Relaxed surfaces of Nb3Se8I4 (P2/m)

Miller indices refer to the conventional cell with roughly a = 7.0 Å, b = 18.8 Å, c = 7.4 Å, beta = 111.1°. A slab's termination, or an adsorbate's site, needn't be the most stable one. Unless it was free, the lattice is the bulk crystal's, which may come from another functional.

A (010) slab (8 I, 6 Nb and 16 Se atoms), relaxed in r2SCAN+rVV10 with the first 12 atoms held:
30
Lattice="7.0883 0 0 -2.6056 6.9072 0 0 0 32.2921" pbc="T T F"
I 4.815 1.634 13.467
I -0.332 5.273 13.467
Nb 0 0 14.472
Se 0.061 2.188 15.897
Se 4.422 4.719 15.897
Se 1.983 0.893 15.983
Se 2.499 6.014 15.983
Nb 0 0 17.423
Se 5.53 1.404 19.185
Se 0.697 1.912 19.185
Se 3.785 4.995 19.185
Se -1.047 5.503 19.185
I 1.827 1.207 6.771
I 2.655 5.7 6.771
Nb 3.544 0 8.456
Se 5.545 0.88 9.856
Se 3.645 2.194 9.856
Se 0.838 4.713 9.856
Se -1.062 6.027 9.856
Nb 3.544 0 11.342
I 1.282 1.642 12.347
I 3.201 5.265 12.347
Nb 0 0 20.933
Se 2.007 0.878 22.376
Se 2.476 6.029 22.376
Se 0.087 2.206 22.494
Se 4.396 4.701 22.494
Nb 0 0 23.827
I 5.336 1.183 25.491
I -0.854 5.724 25.491

A (11-1) slab (24 I, 18 Nb and 48 Se atoms), relaxed in r2SCAN+rVV10:
90
Lattice="8.2343 0 0 -3.8588 19.5619 0 0 0 30.6093" pbc="T T F"
I 2.871 13.539 6.644
Se -2.234 16.769 7.469
I 4.812 6.71 7.623
Se 0.233 0.655 7.707
I -1.769 13.135 7.751
Se 2.462 16.896 7.756
Se -0.216 10.085 8.34
Se 4.541 10.187 8.399
Nb 4.272 15.083 8.453
I 0.208 6.399 8.69
Se 1.959 0.182 9.164
Nb 4.35 17.937 9.206
Nb 6.259 8.383 9.285
Se 6.416 3.497 9.486
Se 1.871 3.555 9.504
Se -1.952 16.244 9.724
Nb -1.925 11.214 10.016
Se 2.475 16.151 9.955
Nb 0.01 1.758 10.187
Se 2.414 19.495 10.214
Se 0.004 9.53 10.569
Se 4.348 9.525 10.594
I 4.199 13.232 10.614
I 0.138 13.196 10.879
Nb 0.031 4.571 11.047
I 6.145 6.64 11.553
Se 1.875 2.783 11.688
Se 6.394 2.895 11.724
Se 4.122 19.051 11.708
I 2.104 6.523 11.885
I -2.01 11.22 12.991
Se 1.883 14.961 13.242
Se -1.81 15.053 13.179
Se 0.355 18.382 13.341
I 2.077 11.175 13.389
Nb 0.007 13.255 13.859
I -0.104 4.621 14.025
Se 0.13 8.33 14.147
Se 3.847 8.317 14.285
I 4.015 4.507 14.394
Nb -0.003 16.069 14.766
Nb 1.941 6.587 14.858
Se 1.988 17.885 14.899
Se 2.05 1.616 15.136
Se 5.743 1.681 15.25
Se -1.884 14.266 15.359
Se 1.809 14.331 15.474
Se -1.988 17.624 15.71
Nb 1.918 9.36 15.752
Nb 0.003 19.44 15.844
I -0.156 11.441 16.215
Se 0.012 7.631 16.325
Se 3.729 7.617 16.462
I 3.963 11.327 16.585
Nb 3.852 2.692 16.75
I 1.781 4.772 17.22
Se -0.355 17.127 17.269
Se 5.669 0.895 17.43
Se 1.976 0.986 17.367
I 5.869 4.727 17.619
I 1.755 9.424 18.724
Se -2.535 13.053 18.885
Se 1.984 13.165 18.921
Se 4.113 16.458 18.901
I 5.948 9.307 19.057
Nb 3.828 11.376 19.562
I 3.721 2.751 19.73
I -0.34 2.716 19.995
Se -0.489 6.423 20.015
Se 3.854 6.418 20.041
Nb 3.849 14.189 20.422
Se -2.414 16.015 20.396
Nb 5.784 4.733 20.593
Se -2.475 19.359 20.654
Se 1.952 19.265 20.885
Se 1.987 12.392 21.105
Se 5.678 12.451 21.123
Nb 5.834 7.564 21.324
Se 1.9 15.765 21.445
Nb 3.885 17.573 21.403
I 3.65 9.549 21.92
Nb 7.821 0.865 22.157
Se -0.682 5.76 22.21
Se 4.075 5.863 22.269
I 5.628 2.812 22.858
Se 3.626 15.292 22.903
Se -2.462 18.613 22.853
I -0.954 9.238 22.986
Se 2.234 18.74 23.141
I 0.988 2.409 23.965

A (001) slab (16 I, 12 Nb and 32 Se atoms), relaxed in r2SCAN+rVV10:
60
Lattice="7.0883 0 0 0 18.6364 0 0 0 26.0713" pbc="T T F"
Se 7.023 3.281 7.425
Se 3.441 9.318 7.355
Se 7.023 15.355 7.425
Se 6.42 0 7.715
I 2.26 5.7 7.913
I 5.796 6.821 7.894
I 5.796 11.815 7.894
I 2.26 12.936 7.913
Se 1.587 0 8.216
Se 5.113 3.183 8.733
Se 1.567 9.318 8.671
Se 5.113 15.454 8.733
Nb 3.55 7.855 9.544
Nb 3.55 10.781 9.544
Nb 0.025 1.764 9.616
Nb 0.003 4.715 9.59
Nb 0.003 13.921 9.59
Nb 0.025 16.872 9.616
Se 5.54 9.318 10.403
Se 1.994 3.225 10.501
Se 1.994 15.411 10.501
Se 5.567 0 11.028
I 4.82 5.742 11.207
I 1.285 6.863 11.201
I 1.285 11.773 11.201
I 4.82 12.895 11.207
Se 0.736 0 11.526
Se 3.678 9.318 11.733
Se 0.072 3.307 11.794
Se 0.072 15.329 11.794
Se 4.411 3.307 14.278
Se 0.805 9.318 14.338
Se 4.411 15.329 14.278
Se 3.746 0 14.545
I 6.751 5.742 14.864
I 3.198 6.863 14.87
I 3.198 11.773 14.87
I 6.751 12.895 14.864
Se 6.004 0 15.044
Se 2.488 3.225 15.57
Se 2.488 15.411 15.57
Se 6.03 9.318 15.668
Nb 4.458 1.764 16.455
Nb 4.48 4.715 16.481
Nb 0.933 7.855 16.528
Nb 0.933 10.781 16.528
Nb 4.48 13.921 16.481
Nb 4.458 16.872 16.455
Se 6.458 3.183 17.338
Se 6.458 15.454 17.338
Se 2.916 9.318 17.401
Se 2.896 0 17.856
I 2.223 5.7 18.158
I 5.775 6.821 18.177
I 5.775 11.815 18.177
I 2.223 12.936 18.158
Se 5.151 0 18.357
Se 4.548 3.281 18.647
Se 4.548 15.355 18.647
Se 1.042 9.318 18.717

A (110) slab (24 I, 18 Nb and 48 Se atoms), relaxed in r2SCAN+rVV10:
90
Lattice="7.3824 0 0 2.5018 19.7813 0 0 0 34.0314" pbc="T T F"
I 4.092 14.701 7.182
Se 2.209 17.468 7.883
I 2.927 7.589 8.237
Se 8.524 10.434 8.712
Se 7.756 16.888 9.181
Nb 2.437 15.306 9.349
Se 5.777 0.319 9.831
Se 7.31 3.55 9.93
Se 6.626 10.058 9.955
Se 1.833 0.183 10.088
I 3.571 12.638 10.126
I 7.551 13.688 10.066
Nb 1.257 8.405 10.335
Nb 2.455 18.021 10.424
Se 4.501 16.291 10.553
Se 5.404 3.281 11.223
I 6.352 6.87 11.166
Nb 8.651 11.166 11.228
I 2.365 5.788 11.314
Se 3.29 9.488 11.549
Nb 7.394 1.54 11.579
Se 2.656 15.896 11.918
Se 8.025 19.362 12.006
Se 4.049 19.2 12.25
Nb 7.431 4.35 12.446
Se 2.066 2.726 12.814
Se 1.428 9.109 12.845
I 6.328 11.682 13.009
I 2.343 12.62 13.601
Se 7.282 15.275 13.857
Se 7.56 2.257 14.075
I 5.082 4.866 14.177
I 1.101 5.843 14.787
Se 6.04 8.356 14.955
Se 5.386 14.733 15.078
Nb 7.409 13.11 15.391
Se 5.842 18.007 15.771
Se 4.711 1.53 16.09
Se 9.24 17.914 16.117
Se 4.129 7.958 16.154
I 8.474 10.507 16.373
Nb 7.398 15.897 16.395
I 5.066 11.645 16.496
Nb 6.132 6.284 16.55
Se 2.052 14.191 16.642
Se 2.828 1.144 17.389
I 7.196 3.689 17.535
Nb 6.131 9.05 17.481
Nb 7.367 19.219 17.637
I 3.789 4.828 17.658
Se 8.134 7.376 17.877
Se 7.552 13.804 17.941
Se 5.525 17.202 17.915
Se 8.923 17.109 18.261
Nb 4.854 2.224 18.64
Se 6.877 0.601 18.953
Se 6.223 6.978 19.076
I 3.78 9.491 19.244
I 7.181 10.468 19.854
Se 4.703 13.077 19.957
Se 4.981 0.059 20.175
I 2.538 2.714 20.43
I 5.935 3.652 21.022
Se 3.453 6.225 21.187
Se 2.815 12.608 21.217
Nb 4.832 10.984 21.585
Se 3.333 15.915 21.781
Se 6.739 15.753 22.026
Se 4.727 19.22 22.114
Se 1.59 5.846 22.483
Nb 4.869 13.794 22.452
I 2.516 9.546 22.718
Nb 3.612 4.168 22.803
Se 6.859 12.053 22.808
I 5.911 8.464 22.866
Se 2.882 18.825 23.478
Nb 4.928 17.094 23.608
Nb 3.624 6.929 23.696
I 1.31 2.697 23.906
Se 3.048 15.151 23.944
I 4.712 1.646 23.965
Se 5.637 5.276 24.077
Se 4.953 11.784 24.101
Se 6.486 15.015 24.2
Nb 2.443 0.028 24.682
Se 7.009 18.228 24.851
Se 3.739 4.9 25.32
I 1.953 7.745 25.794
Se 5.173 17.647 26.149
I 0.789 0.633 26.849

A (011) slab (16 I, 12 Nb and 32 Se atoms), relaxed in r2SCAN+rVV10 with the first 28 atoms held:
60
Lattice="7.0883 0 0 -2.6056 19.8752 0 0 0 30.4146" pbc="T T F"
Se 0.827 10.376 12.093
Nb 4.483 15.456 12.547
Se 0.697 0.664 12.702
Se -0.622 17.184 12.86
Se -1.047 10.834 13.327
I 3.204 8.245 13.469
Nb 0.939 12.51 13.639
I -0.332 7.194 13.867
Se 4.544 17.553 14.104
Se 4.422 4.722 14.192
I 2.209 15.082 14.429
Nb 0.939 9.766 14.656
I -1.327 14.03 14.827
Se 2.924 11.442 14.969
Se 2.499 5.092 15.436
Se 3.785 1.736 15.593
Nb 4.483 6.819 15.748
Se 6.041 1.912 16.069
Se 1.05 11.9 16.203
I 5.761 9.386 16.548
Se 1.816 18.433 16.477
Nb 4.483 4.053 16.774
I 2.209 8.33 16.932
Se -0.622 5.713 17.111
Se -0.106 18.963 17.661
I 4.15 16.347 17.841
Nb 4.483 0.748 17.999
Se 4.544 6.244 18.296
Se -0.279 2.491 7.811
I 1.406 5.803 7.849
Se 4.914 2.709 9.156
Se 3.727 19.267 9.161
Nb -0.236 4.443 9.494
Se -1.102 19.477 9.592
Se 4.412 16.049 10.008
I 5.014 6.316 10.115
Nb -0.097 1.689 10.38
Se 1.855 3.417 10.708
Se 2.497 16.569 11.204
I -0.35 13.943 11.339
Nb 4.475 18.234 11.532
I 3.187 12.884 11.729
Se -0.047 3.85 11.993
Se 5.516 0.459 12.318
I 0.612 15.292 18.231
Se 5.288 12.833 18.48
Se 2.918 2.883 18.696
Nb 1.885 17.86 19.027
Se 5.171 3.063 19.174
Se 3.864 19.586 19.325
Se 3.451 13.188 19.83
Nb -1.662 14.924 20.102
I 0.39 10.406 20.232
Se 4.555 0.072 20.579
I -0.375 17.492 20.935
Nb -1.518 12.175 20.964
I 3.188 16.443 21.321
Se 0.349 13.883 21.456
I 4.054 10.649 22.583
Se -1.612 14.18 22.641

A (121) slab (32 I, 24 Nb and 64 Se atoms), relaxed in r2SCAN+rVV10 with the first 62 atoms held:
120
Lattice="11.903 0 0 -0.3575 20.3713 0 0 0 32.6677" pbc="T T F"
Se 5.231 19.502 12.37
I 2.8 5.226 12.721
I 9.103 5.235 12.7
Nb 2.886 10.694 12.874
I 0.089 11.63 13.262
I 5.684 11.611 13.303
Se 10.806 2.17 13.413
Se 1.22 2.273 13.392
Nb 5.773 17.098 13.453
Se 7.227 2.026 13.739
Se 4.91 2.08 13.829
Se 3.689 18.807 13.945
Se 1.778 8.602 13.989
Se 4.068 8.608 13.975
Se 10.125 8.447 14.34
Se 7.835 8.441 14.354
Se 7.857 18.614 14.383
Se 6.993 14.969 14.5
Se 4.676 15.023 14.59
Se 10.683 14.776 14.937
Se 1.097 14.879 14.916
Nb 5.773 20.322 14.876
I 6.219 5.438 15.025
I -0.089 5.42 15.066
Nb 9.017 6.355 15.455
I 2.8 11.814 15.629
I 9.103 11.823 15.608
Nb 0 12.738 16.024
Se 6.314 17.918 15.959
Nb 6.13 2.65 16.067
Se 11.361 17.841 16.133
I 3.33 3.574 16.462
I 8.93 3.565 16.484
Nb 9.017 9.033 16.637
I 6.219 9.969 17.025
I -0.089 9.95 17.066
Se 5.034 0.509 17.176
Se 7.351 0.612 17.155
Nb 0 15.437 17.216
Se 1.454 0.365 17.502
Se 11.04 0.419 17.592
Se 10.198 6.947 17.738
Se 9.819 17.146 17.708
Se 7.908 6.941 17.752
Se 2.063 6.78 18.116
Se 4.353 6.786 18.103
Se 2.084 16.952 18.146
Se 1.22 13.308 18.263
Se 10.806 13.362 18.353
Nb 0 18.661 18.639
Se 4.91 13.115 18.7
Se 7.227 13.218 18.679
I 0.446 3.777 18.788
I 6.042 3.758 18.829
Nb 3.244 4.694 19.218
I 3.33 10.162 19.371
I 8.93 10.153 19.392
Se 0.542 16.257 19.722
Nb 0.358 0.989 19.83
Nb 6.13 11.077 19.787
Se 5.588 16.18 19.896
I 3.157 1.904 20.247
Se 0.768 18.197 7.501
Se 10.366 17.871 7.562
I 10.056 14.153 7.906
I 2.245 14.865 7.913
Se 11.292 0.65 8.695
Nb -0.081 16.034 8.658
Nb 11.561 18.673 9.827
Se 1.102 3.595 9.986
Se 10.69 3.686 10.069
Se 9.432 20.347 10.314
Se 1.697 10.117 10.598
Se 3.997 10.079 10.574
Se 1.704 20.219 10.735
I 5.299 6.956 10.775
Se 10.546 16.504 10.921
Se 0.978 16.591 10.929
I 0.24 7.035 11.034
Nb -0.021 1.552 11.151
Se 4.546 16.426 11.162
Se 6.869 16.53 11.153
I 8.167 13.345 11.364
Nb 2.879 8.036 11.714
I 3.105 13.429 11.683
Nb 0.007 4.291 12.288
Nb 5.766 14.418 12.291
Se 0.159 19.548 12.317
I 9.477 1.921 20.234
Nb 3.25 7.355 20.37
Se 10.801 19.227 20.935
Se 1.217 19.33 20.923
I 5.9 8.339 21.008
Nb 6.153 13.778 20.971
Se 7.189 19.085 21.175
I 0.822 8.436 21.274
Se 4.869 19.122 21.388
Se 2.149 5.3 21.529
Se 4.446 5.289 21.491
Se 4.077 15.475 21.49
Se 8.201 5.119 21.826
Se 8.264 15.298 21.828
Se 10.508 5.164 21.925
Se 7.347 11.627 22.019
Se 5.034 11.722 22.104
Nb 6.176 16.995 22.37
I 6.584 2.113 22.484
I 0.247 2.061 22.653
Nb 9.349 3.032 22.978
Se 6.764 14.61 23.445
Nb 6.182 19.667 23.547
Nb 9.251 5.67 24.141
I 9.175 0.297 24.175
Se 7.442 17.673 24.628
I 4.233 0.39 24.67
Se 5.129 17.542 24.693
I 7.076 7.14 24.781
I 11.206 7.325 24.961
Se 8.147 3.613 25.247
Se 10.46 3.67 25.288

A (11-1) slab (24 I, 18 Nb and 48 Se atoms), relaxed in r2SCAN+rVV10:
90
Lattice="8.2343 0 0 -3.8588 19.5619 0 0 0 34.9138" pbc="T T F"
I -1.491 11.736 8.788
Se 1.63 14.961 9.621
I 0.45 4.908 9.76
I 2.097 11.329 9.903
Se -1.91 15.087 9.914
Se 0.238 18.408 9.858
Se 3.65 8.278 10.49
Se 0.172 8.381 10.547
Nb -0.097 13.275 10.606
I 4.073 4.591 10.839
Se 1.965 17.937 11.315
Nb 1.89 6.577 11.433
Nb -0.019 16.129 11.359
Se 2.045 1.688 11.635
Se 5.736 1.749 11.655
Se 1.914 14.436 11.876
Se -1.89 14.343 12.114
Nb 1.939 9.406 12.166
Nb 0.016 19.513 12.338
Se -1.955 17.686 12.368
Se -0.023 7.716 12.741
Se 3.868 7.721 12.719
I -0.171 11.422 12.765
I 4.001 11.388 13.031
Nb 3.894 2.764 13.196
I 1.773 4.833 13.7
Se 5.739 0.977 13.839
Se 2.023 1.088 13.873
Se -0.245 17.245 13.861
I 5.965 4.717 14.038
I 1.852 9.411 15.141
Se 2.051 13.245 15.329
Se -2.49 13.154 15.396
I 5.938 9.368 15.542
Se 4.216 16.575 15.493
Nb 3.867 11.448 16.01
I 3.756 2.813 16.174
Se 3.989 6.523 16.299
Se -0.528 6.51 16.438
I -0.359 2.699 16.547
Nb 3.856 14.262 16.917
Nb 5.8 4.78 17.009
Se -2.387 16.078 17.054
Se 2.05 19.372 17.287
Se -2.491 19.436 17.405
Se 1.974 12.459 17.509
Se 5.667 12.523 17.627
Nb 5.776 7.553 17.904
Se 1.871 15.817 17.86
Nb 3.861 17.633 17.996
I 3.701 9.634 18.366
Se 3.87 5.823 18.476
Se -0.647 5.81 18.615
I -0.414 9.52 18.739
Nb 7.709 0.885 18.903
I 5.638 2.965 19.372
Se 3.501 15.319 19.42
Se 1.974 18.741 19.518
Se -2.568 18.65 19.585
I 1.49 2.922 19.773
I 5.611 7.616 20.876
Se 1.319 11.245 21.041
Se 5.837 11.356 21.075
Se -0.272 14.649 21.053
I 1.569 7.5 21.214
Nb -0.552 9.568 21.717
I 7.575 0.945 21.883
I 3.513 0.911 22.149
Se -0.526 4.611 22.195
Se 3.365 4.617 22.173
Se 1.438 14.209 22.546
Nb -0.533 12.382 22.576
Nb 1.403 2.927 22.748
Se 1.374 17.552 22.8
Se -2.431 17.458 23.038
Se 1.296 10.645 23.279
Se 5.841 10.584 23.259
Nb 1.452 5.756 23.481
Se -2.482 13.958 23.599
Nb -0.498 15.766 23.554
I -0.731 7.742 24.075
Nb -0.419 18.62 24.308
Se 3.17 3.952 24.367
Se -0.308 4.054 24.423
I 1.245 1.004 25.011
Se 1.393 16.808 25
Se -0.755 13.486 25.056
I 2.892 7.425 25.154
Se -2.147 16.933 25.293
I 4.833 0.597 26.126

A (120) slab (24 I, 18 Nb and 48 Se atoms), relaxed in r2SCAN+rVV10 with the first 59 atoms held:
90
Lattice="7.3824 0 0 5.0036 22.8747 0 0 0 35.5572" pbc="T T F"
I 4.833 15.27 12.793
Se 10.522 22.317 12.752
Se 8.515 10.771 12.905
Nb 7.382 1.435 12.99
Se 6.547 22.105 13.05
Se 5.356 3.159 13.199
Se 9.748 17.679 13.747
Nb 8.633 8.322 13.821
I 2.332 5.557 14.021
Se 6.622 10.024 13.955
I 6.298 6.604 14.489
Se 2.026 2.197 14.551
Nb 9.884 15.19 14.639
Nb 7.382 3.839 14.701
Se 7.858 16.832 14.79
I 3.587 12.425 14.851
I 7.553 13.472 15.319
Se 3.262 9.005 15.385
Nb 8.633 10.707 15.519
Se 7.518 1.35 15.594
Se 4.528 15.87 16.141
Nb 9.884 17.594 16.35
Se 8.341 19.799 16.29
Se 8.751 8.258 16.435
I 5.051 3.759 16.547
Se 4.366 19.587 16.588
Se 10.02 15.162 17.284
I 1.085 4.544 17.383
I 6.298 10.639 17.361
Se 4.745 0.021 17.459
I 9.714 11.424 18.197
Se 8.02 18.471 18.156
Se 6.013 6.925 18.308
Nb 9.884 20.464 18.393
Se 4.045 18.259 18.453
Se 7.858 22.188 18.602
Se 7.246 13.834 19.15
Nb 6.131 4.477 19.225
I 7.212 1.711 19.424
Se 4.12 6.178 19.358
I 3.796 2.758 19.892
Nb 7.382 11.344 20.042
Se 11.91 21.226 19.954
Nb 9.884 22.868 20.104
Se 5.356 12.986 20.193
I 8.467 8.579 20.254
I 5.051 9.626 20.723
Se 8.143 5.16 20.789
Nb 6.131 6.861 20.922
Se 10.02 20.379 20.997
Se 9.408 12.024 21.544
Se 5.839 15.953 21.694
Se 6.25 4.413 21.838
Nb 7.382 13.748 21.753
Se 9.246 15.741 21.991
I 7.553 22.788 21.95
Se 7.518 11.316 22.687
I 5.965 0.699 22.786
I 3.796 6.793 22.764
I 6.582 18.278 7.366
Se 4.849 21.457 8.361
I 10.521 17.022 9.427
Nb 4.929 19.034 9.355
Se 10.315 20.653 9.421
Se 7.006 19.635 10.77
Se 5.849 0.765 10.89
Nb 4.995 21.433 10.976
Se 1.864 0.548 11.185
I 2.925 8.163 11.595
Se 5.101 19.018 11.973
Se 7.252 3.877 12.071
Se 7.208 19.045 22.808
Se 5.526 14.63 23.559
Se 3.5 3.065 23.655
Nb 7.392 16.626 23.776
Se 8.923 14.419 23.85
Se 5.357 18.347 24.037
Nb 3.616 0.625 24.642
Se 1.643 2.385 24.846
I 9.696 20.753 25.075
I 6.285 21.802 25.23
Se 9.458 17.413 25.285
Nb 7.42 19.027 25.441
I 5.766 4.859 26.005
Nb 3.785 3.033 26.213
Se 5.626 1.224 26.26
Se 7.59 16.576 26.378
Se 3.631 0.657 27.279
I 5.817 19.189 27.717
I 2.271 4.111 28.157

A (120) slab (32 I, 24 Nb and 64 Se atoms), relaxed in r2SCAN+rVV10 with the first 56 atoms held:
120
Lattice="7.3824 0 0 5.0036 22.8747 0 0 0 40.9605" pbc="T T F"
Nb 8.633 10.707 15.519
Se 7.518 1.35 15.594
Se 4.528 15.87 16.141
Nb 9.884 17.594 16.35
Se 8.341 19.799 16.29
Se 8.751 8.258 16.435
I 5.051 3.759 16.547
Se 4.366 19.587 16.588
Se 10.02 15.162 17.284
I 1.085 4.544 17.383
I 6.298 10.639 17.361
Se 4.745 0.021 17.459
I 9.714 11.424 18.197
Se 8.02 18.471 18.156
Se 6.013 6.925 18.308
Nb 9.884 20.464 18.393
Se 4.045 18.259 18.453
Se 7.858 22.188 18.602
Se 7.246 13.834 19.15
Nb 6.131 4.477 19.225
I 7.212 1.711 19.424
Se 4.12 6.178 19.358
I 3.796 2.758 19.892
Nb 7.382 11.344 20.042
Se 11.91 21.226 19.954
Nb 9.884 22.868 20.104
Se 5.356 12.986 20.193
I 8.467 8.579 20.254
I 5.051 9.626 20.723
Se 8.143 5.16 20.789
Nb 6.131 6.861 20.922
Se 10.02 20.379 20.997
Se 9.408 12.024 21.544
Se 5.839 15.953 21.694
Se 6.25 4.413 21.838
Nb 7.382 13.748 21.753
Se 9.246 15.741 21.991
I 7.553 22.788 21.95
Se 7.518 11.316 22.687
I 5.965 0.699 22.786
I 3.796 6.793 22.764
Se 7.246 19.051 22.863
I 7.212 7.578 23.6
Se 5.518 14.625 23.559
Se 3.511 3.079 23.712
Nb 7.382 16.619 23.797
Se 8.925 14.414 23.856
Se 5.356 18.343 24.005
Nb 3.63 0.631 24.628
Se 4.745 9.988 24.553
Se 1.618 2.332 24.761
I 9.714 20.74 24.827
I 6.298 21.787 25.295
Nb 4.881 7.498 25.446
Se 9.408 17.381 25.357
Nb 7.382 19.023 25.508
I 7.551 18.7 7.474
Se 5.267 21.438 8.458
I 4.142 16.789 8.918
Nb 5.595 19.009 9.317
Se 10.789 20.395 9.404
Se 6.051 0.541 10.915
Se 7.44 19.628 10.992
Nb 5.31 21.296 11.073
Se 2.093 0.454 11.368
I 2.88 8.143 11.592
Se 5.466 18.816 11.945
Se 7.34 3.744 12.036
I 4.207 15.047 12.49
Se 10.718 22.124 12.798
Se 8.506 10.738 12.895
Nb 7.497 1.335 13.023
Se 5.428 3.029 13.139
Se 6.709 22.037 13.245
Se 9.751 17.679 13.746
Nb 8.604 8.32 13.839
I 2.336 5.523 14.025
Se 6.604 10.024 13.973
I 6.312 6.586 14.172
Se 2.068 2.192 14.634
Nb 7.401 3.804 14.672
Nb 9.879 15.206 14.672
Se 7.845 16.83 14.77
I 3.572 12.407 14.867
I 7.565 13.496 15.086
Se 3.253 8.984 15.33
Se 2.853 9.144 25.592
I 5.945 4.712 25.921
I 2.554 5.797 26.113
Se 5.659 1.318 26.178
Nb 3.635 3.005 26.295
Se 7.518 16.536 26.405
Se 6.901 8.176 26.941
Se 3.353 12.146 27.046
Nb 4.9 9.934 27.126
Se 6.767 11.93 27.23
Se 3.765 0.583 27.251
I 5.058 18.971 27.344
Se 4.999 7.519 28.091
Se 4.745 15.265 28.147
I 8.441 19.727 28.209
I 1.915 3.172 28.492
Se 3.085 10.851 28.94
Se 6.511 10.656 29.141
Nb 4.958 12.837 29.087
Se 6.021 22.222 29.156
Se 10.294 14.542 29.39
Nb 6.083 19.72 30.029
Se 11.424 21.401 30.02
Se 7.047 13.646 30.545
I 7.219 16.988 30.465
I 11.161 17.988 30.644
Nb 4.98 15.219 30.782
Se 5.224 12.771 31.684
Se 8.015 20.521 31.652
Nb 5.873 22.024 31.748
I 2.397 1.325 32.13
Se 6.132 19.634 32.662
I 3.373 15.295 33.06
I 11.284 22.448 33.544

A (111) slab (24 I, 18 Nb and 48 Se atoms), relaxed in r2SCAN+rVV10:
90
Lattice="11.903 0 0 5.7727 19.0849 0 0 0 27.862" pbc="T T F"
Se 6.786 16.425 7.536
Se 16.376 16.281 7.588
Se 4.033 9.853 8.112
Se 13.636 9.907 8.106
Se 11.245 0.4 8.188
I 8.108 13.314 8.189
I 15.023 13.395 8.504
Se 1.118 3.431 8.898
Se 10.708 3.586 8.935
I 5.282 6.817 8.953
Nb 5.733 14.527 9.024
I 12.162 7.001 9.178
Nb 2.88 8.105 9.652
Nb 5.694 17.367 9.708
Se 9.73 0.051 9.897
Nb 14.81 10.949 10.216
I 12.014 11.98 10.337
Se 7.775 19.014 10.322
Nb 11.847 1.703 10.447
I 5.679 11.926 10.501
Nb 11.914 4.591 10.998
I 9.129 5.622 11.102
Se 6.987 15.463 11.082
I 2.793 5.563 11.24
Se 16.568 15.517 11.23
Se 10.664 15.382 11.415
Se 12.983 15.478 11.37
Se 4.075 9.119 11.727
Se 13.68 9.165 11.766
Se 6.244 18.647 12.013
Se 11.356 18.642 12.035
Se 7.842 9.035 12.112
Se 10.132 9.041 12.108
Se 1.19 2.827 12.525
Se 10.775 2.776 12.561
I 9.108 12.584 12.613
I 14.682 12.609 12.664
Se 7.241 2.656 12.833
Se 4.925 2.731 12.912
Nb 11.889 13.59 12.868
I 6.231 6.234 13.376
I 11.814 6.273 13.434
Nb 11.894 16.473 13.524
Nb 9.017 7.23 13.628
Se 9.819 18.258 13.715
Se 13.987 18.139 14.147
Nb 9.016 10.082 14.234
Nb 6.139 0.839 14.338
I 6.219 11.039 14.428
I 11.802 11.078 14.486
Nb 6.145 3.722 14.994
Se 13.108 14.581 14.95
Se 10.792 14.656 15.029
I 3.351 4.703 15.198
I 8.925 4.728 15.249
Se 4.941 14.485 15.337
Se 7.258 14.536 15.301
Se 7.901 8.271 15.754
Se 10.191 8.277 15.75
Se 5.659 17.75 15.849
Se 12.45 17.755 15.827
Se 4.353 8.146 16.096
Se 13.958 8.193 16.135
Se 7.369 1.93 16.447
Se 5.05 1.834 16.492
Se 1.466 1.795 16.632
I 15.24 11.749 16.621
Se 11.046 1.849 16.779
I 8.904 11.69 16.76
Nb 6.119 12.721 16.864
I 12.354 5.386 17.361
Nb 6.186 15.609 17.415
I 6.019 5.332 17.525
Se 16.031 17.383 17.54
Nb 3.223 6.363 17.646
Se 8.303 17.261 17.965
Nb 3.251 9.207 18.21
Nb 6.209 19.03 18.154
I 5.871 10.311 18.684
Nb 12.3 2.785 18.838
I 12.752 10.495 18.909
Se 7.325 13.726 18.927
Se 5.012 13.88 18.964
I 3.011 3.917 19.358
I 9.925 3.998 19.673
Se 14 7.459 19.75
Se 6.789 16.912 19.674
Se 4.398 7.405 19.756
Se 11.247 0.887 20.326
Se 1.658 1.031 20.274
